Relaxed structures: P63/mmc NbSe2(0001) on P41212 Ti5Si4(100)

8 cells of NbSe2(0001) on 1 of Ti5Si4(100), with [11-20] along [010]; the film is strained by +1.1% and −3.7% in the plane and +1.0% along its normal. The learned potential PET-MAD placed the film on the substrate, for up to three pairs of terminations. DFT then relaxed up to 6 Å on each side of the interface, with the rest of the substrate held and the rest of the film rigid, and the same atoms of each slab alone.

The interface (16 Nb, 32 Se, 32 Si and 40 Ti atoms), relaxed in r2SCAN+rVV10:
120
Lattice="6.6787 0 0 0 12.1437 0 0 0 38.4" pbc="T T F"
Si 1.2 0.915 7.308
Ti 0.158 7.503 7.302
Ti 5.506 0.009 7.496
Si 2.875 11.45 7.604
Ti 3.153 6.334 7.742
Si 0.714 5.097 7.762
Si 6.525 9.888 8.202
Si 4.474 3.959 8.26
Ti 2.234 9.028 8.434
Ti 3.341 1.641 8.549
Si 4.798 8.106 8.634
Ti 0.015 2.584 8.785
Si 1.28 6.835 9.398
Ti 4.354 10.577 9.497
Ti 2.366 4.501 9.637
Ti 0.996 11.732 9.7
Ti 5.618 5.69 9.765
Si 5.285 0.762 9.918
Si 1.983 2.081 10.563
Ti 3.325 7.621 10.6
Ti 0.035 8.732 10.675
Ti 4.497 3.036 10.793
Si 0.334 3.801 11.018
Si 2.432 10.032 10.979
Si 3.63 5.302 11.646
Si 5.715 11.185 11.567
Ti 3.363 0.383 11.929
Ti 1.143 6.076 11.858
Ti 6.644 1.46 11.964
Si 5.293 7.026 12.038
Si 2.01 8.341 12.655
Ti 2.307 3.425 12.94
Ti 5.683 4.59 12.93
Ti 4.372 9.497 12.975
Ti 0.996 10.662 12.985
Si 4.669 2.269 13.26
Si 1.374 0.938 13.908
Ti 3.322 6.461 13.99
Ti 0.027 7.554 13.953
Ti 5.535 0 14.101
Si 0.951 5.134 14.332
Si 3.037 11.377 14.287
Si 4.221 3.989 14.893
Si 6.391 9.883 14.931
Ti 2.206 9.104 15.14
Ti 6.63 2.69 15.223
Si 4.729 8.185 15.321
Ti 3.367 1.535 15.379
Si 1.36 6.797 15.986
Ti 1.095 11.739 16.238
Ti 5.636 5.655 16.279
Ti 4.39 10.633 16.28
Ti 2.244 4.418 16.353
Si 5.458 0.821 16.675
Ti 0.041 8.684 17.203
Ti 3.366 7.657 17.272
Si 1.889 2.01 17.394
Ti 4.429 3.088 17.357
Si 2.405 10.039 17.648
Si 0.193 3.751 17.684
Si 6.016 11.156 18.18
Si 3.602 5.359 18.264
Ti 3.561 0.156 18.425
Ti 1.071 6.06 18.521
Si 5.384 7.006 18.649
Si 1.93 8.302 19.145
Ti 6.581 1.388 19.209
Ti 4.482 9.537 19.347
Ti 2.012 3.711 19.533
Si 4.18 2.217 19.581
Ti 5.477 4.51 19.686
Ti 1.114 10.478 19.82
Se 1.54 6.093 21.219
Se 4.83 0.043 21.339
Se 1.622 0.214 21.31
Se 0.055 3.056 21.363
Se 6.401 9.095 21.369
Se 4.88 6.161 21.495
Se 3.118 9.192 21.458
Se 3.395 3.091 21.608
Nb 6.565 1.057 23.075
Nb 1.617 4.163 23.135
Nb 3.152 7.128 23.08
Nb 6.589 7.121 23.096
Nb 4.856 10.247 23.135
Nb 1.429 10.272 23.069
Nb 3.248 1.055 23.169
Nb 5.036 4.2 23.18
Se 3.136 9.187 24.725
Se 1.531 0.056 24.787
Se 4.919 0.053 24.813
Se 3.303 3.125 24.808
Se 6.658 3.066 24.787
Se 1.555 6.122 24.797
Se 4.888 6.192 24.805
Se 6.521 9.162 24.757
Se 1.569 2.026 27.826
Se 4.908 2.026 27.826
Se 3.238 5.062 27.826
Se 6.578 5.062 27.826
Se 1.569 8.098 27.826
Se 4.908 8.098 27.826
Se 3.238 11.134 27.826
Se 6.578 11.134 27.826
Nb 3.238 0.994 29.49
Nb 6.577 0.994 29.49
Nb 1.568 4.03 29.49
Nb 4.908 4.03 29.49
Nb 3.238 7.066 29.49
Nb 6.577 7.066 29.49
Nb 1.568 10.102 29.49
Nb 4.908 10.102 29.49
Se 1.568 2.029 31.175
Se 4.908 2.029 31.175
Se 3.238 5.065 31.175
Se 6.577 5.065 31.175
Se 1.568 8.101 31.175
Se 4.908 8.101 31.175
Se 3.238 11.137 31.175
Se 6.577 11.137 31.175

The strained slab of P63/mmc NbSe2(0001) alone (16 Nb and 32 Se atoms), relaxed in r2SCAN+rVV10:
48
Lattice="6.6787 0 0 0 12.1437 0 0 0 23.04" pbc="T T F"
Se 1.622 0.062 6.652
Se 4.962 0.063 6.654
Se 3.293 3.1 6.654
Se 6.631 3.099 6.653
Se 1.623 6.135 6.654
Se 4.962 6.136 6.653
Se 3.292 9.171 6.652
Se 6.632 9.171 6.653
Nb 3.289 1.092 8.337
Nb 6.633 1.093 8.338
Nb 1.621 4.128 8.338
Nb 4.963 4.13 8.338
Nb 3.293 7.166 8.338
Nb 6.631 7.164 8.338
Nb 1.623 10.2 8.338
Nb 4.96 10.199 8.337
Se 1.623 0.062 10.009
Se 4.96 0.062 10.006
Se 3.292 3.1 10.007
Se 6.631 3.099 10.008
Se 1.623 6.135 10.007
Se 4.961 6.136 10.009
Se 3.292 9.171 10.009
Se 6.63 9.171 10.008
Se 1.617 2.089 12.994
Se 4.957 2.089 12.994
Se 3.287 5.125 12.994
Se 6.626 5.125 12.994
Se 1.617 8.161 12.994
Se 4.957 8.161 12.994
Se 3.287 11.197 12.994
Se 6.626 11.197 12.994
Nb 3.287 1.057 14.658
Nb 6.626 1.057 14.658
Nb 1.617 4.093 14.658
Nb 4.956 4.093 14.658
Nb 3.287 7.129 14.658
Nb 6.626 7.129 14.658
Nb 1.617 10.165 14.658
Nb 4.956 10.165 14.658
Se 1.617 2.092 16.343
Se 4.956 2.092 16.343
Se 3.287 5.128 16.343
Se 6.626 5.128 16.343
Se 1.617 8.164 16.343
Se 4.956 8.164 16.343
Se 3.287 11.2 16.343
Se 6.626 11.2 16.343

The interface (16 Nb, 32 Se, 32 Si and 40 Ti atoms), relaxed in r2SCAN+rVV10:
120
Lattice="6.6787 0 0 0 12.1437 0 0 0 38.4" pbc="T T F"
Si 2.257 8.239 7.175
Ti 5.402 4.956 7.519
Ti 1.026 10.453 7.468
Si 4.878 2.488 7.779
Ti 4.406 9.477 7.789
Ti 2.478 3.52 7.889
Si 1.298 0.906 8.27
Ti 0.103 7.576 8.376
Ti 5.566 0.028 8.56
Si 3.031 11.422 8.721
Ti 3.235 6.403 8.751
Si 0.788 5.107 8.872
Si 4.347 4.016 9.541
Si 6.41 9.899 9.465
Ti 3.373 1.607 9.746
Ti 2.215 9.111 9.692
Ti 0.018 2.635 9.814
Si 4.786 8.125 9.905
Si 1.301 6.857 10.515
Ti 4.339 10.59 10.749
Ti 2.309 4.519 10.839
Ti 1.05 11.768 10.762
Ti 5.646 5.693 10.9
Si 5.34 0.772 11.078
Si 1.981 2.09 11.741
Ti 3.308 7.629 11.803
Ti 0.037 8.735 11.858
Ti 4.495 3.03 11.975
Si 0.307 3.797 12.162
Si 2.407 10.062 12.179
Si 3.642 5.305 12.808
Si 5.728 11.206 12.764
Ti 1.143 6.072 12.995
Ti 3.357 0.39 13.105
Ti 6.652 1.482 13.142
Si 5.304 7.01 13.187
Si 2.01 8.341 13.835
Ti 2.307 3.425 14.121
Ti 5.683 4.59 14.111
Ti 4.372 9.497 14.155
Ti 0.996 10.662 14.165
Si 4.669 2.269 14.441
Si 1.412 0.962 15.022
Ti 3.339 6.46 15.181
Ti 0.041 7.532 15.184
Ti 5.546 0.005 15.274
Si 3.045 11.377 15.438
Si 0.99 5.149 15.476
Si 4.244 3.953 16.098
Si 6.364 9.865 16.113
Ti 2.209 9.1 16.32
Ti 6.675 2.645 16.403
Ti 3.352 1.558 16.499
Si 4.701 8.155 16.612
Si 1.468 6.803 17.225
Ti 5.774 5.597 17.278
Ti 1.087 11.835 17.3
Ti 4.31 10.625 17.446
Ti 2.256 4.402 17.502
Si 5.384 0.792 17.758
Si 1.86 2.01 18.426
Ti 0.111 8.647 18.361
Ti 4.461 3.004 18.698
Si 0.208 3.794 18.844
Ti 3.331 7.892 18.776
Si 2.232 10.167 18.776
Si 6.11 11.044 19.15
Si 3.627 5.361 19.346
Ti 3.534 0.326 19.539
Si 5.44 6.835 19.502
Ti 1.128 6.092 19.778
Ti 6.564 1.4 19.917
Se 4.289 2.378 21.276
Se 0.939 8.369 21.407
Se 4.186 8.387 21.522
Se 5.918 11.423 21.52
Se 6.002 5.394 21.634
Se 2.53 11.414 21.59
Se 1.035 2.492 21.735
Se 2.699 5.331 21.69
Nb 0.901 0.398 23.232
Nb 4.228 0.414 23.171
Nb 2.519 9.398 23.232
Nb 5.94 9.357 23.171
Nb 2.733 3.345 23.338
Nb 5.917 3.342 23.306
Nb 0.968 6.49 23.276
Nb 4.306 6.467 23.324
Se 5.883 11.432 24.805
Se 5.99 5.378 24.943
Se 0.89 8.437 24.944
Se 4.253 8.472 24.915
Se 2.585 11.467 24.857
Se 4.32 2.269 24.98
Se 0.956 2.36 24.974
Se 2.63 5.395 24.962
Se 2.617 1.274 27.959
Se 5.957 1.274 27.959
Se 0.948 4.311 27.959
Se 4.287 4.311 27.959
Se 2.617 7.346 27.959
Se 5.957 7.346 27.959
Se 0.948 10.382 27.959
Se 4.287 10.382 27.959
Nb 0.947 0.243 29.623
Nb 4.287 0.243 29.623
Nb 2.617 3.279 29.623
Nb 5.957 3.279 29.623
Nb 0.947 6.315 29.623
Nb 4.287 6.315 29.623
Nb 2.617 9.351 29.623
Nb 5.957 9.351 29.623
Se 2.617 1.278 31.309
Se 5.956 1.278 31.309
Se 0.947 4.314 31.309
Se 4.287 4.314 31.309
Se 2.617 7.35 31.309
Se 5.956 7.35 31.309
Se 0.947 10.385 31.309
Se 4.287 10.385 31.309

The interface (16 Nb, 32 Se, 32 Si and 40 Ti atoms), relaxed in r2SCAN+rVV10:
120
Lattice="6.6787 0 0 0 12.1437 0 0 0 38.4" pbc="T T F"
Si 2.268 8.298 6.812
Ti 0.978 10.467 7.132
Ti 4.398 9.546 7.444
Si 1.228 0.859 7.989
Ti 0.143 7.575 8.008
Ti 5.533 12.141 8.234
Ti 3.13 6.457 8.392
Si 3.006 11.464 8.363
Si 0.703 5.126 8.544
Si 4.498 3.959 9.036
Si 6.402 9.874 9.131
Ti 3.345 1.679 9.347
Ti 2.21 9.108 9.335
Si 4.769 8.101 9.51
Ti 0.057 2.58 9.562
Si 1.281 6.831 10.159
Ti 2.377 4.502 10.388
Ti 4.329 10.581 10.383
Ti 1.023 11.731 10.439
Ti 5.619 5.692 10.546
Si 5.304 0.773 10.708
Si 1.991 2.087 11.362
Ti 3.302 7.623 11.432
Ti 0.037 8.726 11.507
Ti 4.506 3.037 11.587
Si 0.339 3.805 11.805
Si 2.413 10.052 11.823
Si 3.627 5.296 12.438
Si 5.723 11.211 12.395
Ti 1.143 6.072 12.629
Ti 3.357 0.39 12.739
Ti 6.652 1.482 12.776
Si 5.304 7.01 12.821
Si 2.01 8.341 13.469
Ti 5.683 4.59 13.745
Ti 2.307 3.425 13.755
Ti 4.372 9.497 13.789
Ti 0.996 10.662 13.799
Si 4.669 2.269 14.075
Si 1.374 0.938 14.723
Ti 3.302 6.453 14.802
Ti 0.028 7.527 14.805
Ti 5.539 0.003 14.906
Si 0.955 5.128 15.147
Si 3.045 11.37 15.097
Si 4.247 3.985 15.691
Si 6.339 9.862 15.73
Ti 2.178 9.096 15.948
Ti 6.65 2.675 16.052
Ti 3.373 1.547 16.153
Si 4.676 8.129 16.195
Si 1.39 6.799 16.864
Ti 1.094 11.769 16.976
Ti 2.301 4.423 17.123
Ti 5.677 5.617 17.051
Ti 4.314 10.569 17.108
Si 5.433 0.756 17.43
Ti 6.626 8.609 17.971
Si 1.996 1.988 18.227
Ti 4.496 3.078 18.172
Ti 3.301 7.839 18.276
Si 0.308 3.783 18.485
Si 2.1 10.027 18.472
Si 6.08 11.14 18.938
Si 3.691 5.457 18.973
Ti 3.64 12.073 19.216
Ti 1.123 6.174 19.387
Si 5.399 7 19.548
Ti 6.582 1.412 19.744
Si 4.019 2.018 20.344
Ti 2.248 3.872 20.295
Ti 5.531 4.318 20.404
Se 0.468 11.306 21.821
Se 0.618 5.213 21.938
Se 2.181 8.172 21.874
Se 3.809 11.289 21.859
Se 5.477 8.172 21.967
Se 2.118 2.123 22.1
Se 5.586 2.218 22.102
Se 3.829 5.144 22.069
Nb 2.103 10.252 23.53
Nb 5.537 10.269 23.536
Nb 0.513 7.21 23.634
Nb 0.497 1.017 23.744
Nb 3.826 1.068 23.72
Nb 3.821 7.152 23.659
Nb 2.178 4.109 23.77
Nb 5.552 4.2 23.773
Se 2.168 8.271 25.265
Se 5.503 8.263 25.261
Se 0.488 11.174 25.326
Se 3.821 11.177 25.253
Se 2.166 2.087 25.413
Se 5.507 2.127 25.382
Se 0.529 5.244 25.385
Se 3.847 5.191 25.411
Se 2.175 0.172 28.373
Se 5.514 0.172 28.373
Se 0.505 3.208 28.373
Se 3.845 3.208 28.373
Se 2.175 6.244 28.373
Se 5.514 6.244 28.373
Se 0.505 9.28 28.373
Se 3.845 9.28 28.373
Nb 0.505 1.204 30.037
Nb 3.844 1.204 30.037
Nb 2.175 4.24 30.037
Nb 5.514 4.24 30.037
Nb 0.505 7.276 30.037
Nb 3.844 7.276 30.037
Nb 2.175 10.312 30.037
Nb 5.514 10.312 30.037
Se 2.175 0.169 31.723
Se 5.514 0.169 31.723
Se 0.505 3.205 31.723
Se 3.844 3.205 31.723
Se 2.175 6.241 31.723
Se 5.514 6.241 31.723
Se 0.505 9.277 31.723
Se 3.844 9.277 31.723
